Relaxed crystal structures

ZrRe (Pm-3m), relaxed in r2SCAN+rVV10:
{"group": "Pm-3m", "cell": {"a": 3.281}, "sites": [["Zr", "1a", 0, 0, 0], ["Re", "1b", 0.5, 0.5, 0.5]]}

ZrRu2Zn (Fm-3m), relaxed in r2SCAN+rVV10:
{"group": "Fm-3m", "cell": {"a": 6.231}, "sites": [["Zr", "4a", 0, 0, 0], ["Zn", "4b", 0.5, 0.5, 0.5], ["Ru", "8c", 0.25, 0.25, 0.25]]}

MgZrRu2 (Fm-3m), relaxed in r2SCAN+rVV10:
{"group": "Fm-3m", "cell": {"a": 6.33}, "sites": [["Zr", "4a", 0, 0, 0], ["Mg", "4b", 0.5, 0.5, 0.5], ["Ru", "8c", 0.25, 0.25, 0.25]]}

MgZrOs2 (Fm-3m), relaxed in r2SCAN+rVV10:
{"group": "Fm-3m", "cell": {"a": 6.363}, "sites": [["Zr", "4a", 0, 0, 0], ["Mg", "4b", 0.5, 0.5, 0.5], ["Os", "8c", 0.25, 0.25, 0.25]]}

LiZrRuRh (F-43m), relaxed in r2SCAN+rVV10:
{"group": "F-43m", "cell": {"a": 6.186}, "sites": [["Zr", "4a", 0, 0, 0], ["Li", "4b", 0.5, 0.5, 0.5], ["Ru", "4c", 0.25, 0.25, 0.25], ["Rh", "4d", 0.75, 0.75, 0.75]]}

Zr2MoRu (Fm-3m), relaxed in LDA:
{"group": "Fm-3m", "cell": {"a": 6.473}, "sites": [["Mo", "4a", 0, 0, 0], ["Ru", "4b", 0.5, 0.5, 0.5], ["Zr", "8c", 0.25, 0.25, 0.25]]}

ZrReRuAl (F-43m), relaxed in r2SCAN+rVV10:
{"group": "F-43m", "cell": {"a": 6.29}, "sites": [["Zr", "4a", 0, 0, 0], ["Al", "4b", 0.5, 0.5, 0.5], ["Ru", "4c", 0.25, 0.25, 0.25], ["Re", "4d", 0.75, 0.75, 0.75]]}

ZrRuRhCu (F-43m), relaxed in LDA:
{"group": "F-43m", "cell": {"a": 6.115}, "sites": [["Zr", "4a", 0, 0, 0], ["Cu", "4b", 0.5, 0.5, 0.5], ["Ru", "4c", 0.25, 0.25, 0.25], ["Rh", "4d", 0.75, 0.75, 0.75]]}

ZrRu2Be (Fm-3m), relaxed in LDA:
{"group": "Fm-3m", "cell": {"a": 6.018}, "sites": [["Zr", "4a", 0, 0, 0], ["Be", "4b", 0.5, 0.5, 0.5], ["Ru", "8c", 0.25, 0.25, 0.25]]}

ZrMo3 (Pm-3n), relaxed in r2SCAN+rVV10:
{"group": "Pm-3n", "cell": {"a": 5.164}, "sites": [["Zr", "2a", 0, 0, 0], ["Mo", "6c", 0.25, 0, 0.5]]}

ZrNb2Os (P42/mmc), relaxed in LDA:
{"group": "P4_2/mmc", "cell": {"a": 5.118, "c": 5.21}, "sites": [["Zr", "2e", 0, 0, 0.25], ["Os", "2c", 0, 0.5, 0], ["Nb", "4k", 0.2529, 0.5, 0.5]]}

Zr3Pt (Pm-3n), relaxed in LDA:
{"group": "Pm-3n", "cell": {"a": 5.341}, "sites": [["Pt", "2a", 0, 0, 0], ["Zr", "6c", 0.25, 0, 0.5]]}

ZrTi2Pt (P42/mmc), relaxed in r2SCAN+rVV10:
{"group": "P4_2/mmc", "cell": {"a": 5.138, "c": 5.219}, "sites": [["Zr", "2e", 0, 0, 0.25], ["Pt", "2c", 0, 0.5, 0], ["Ti", "4k", 0.2572, 0.5, 0.5]]}

Zr3Pt (Pm-3n), relaxed in r2SCAN+rVV10:
{"group": "Pm-3n", "cell": {"a": 5.423}, "sites": [["Pt", "2a", 0, 0, 0], ["Zr", "6c", 0.25, 0, 0.5]]}
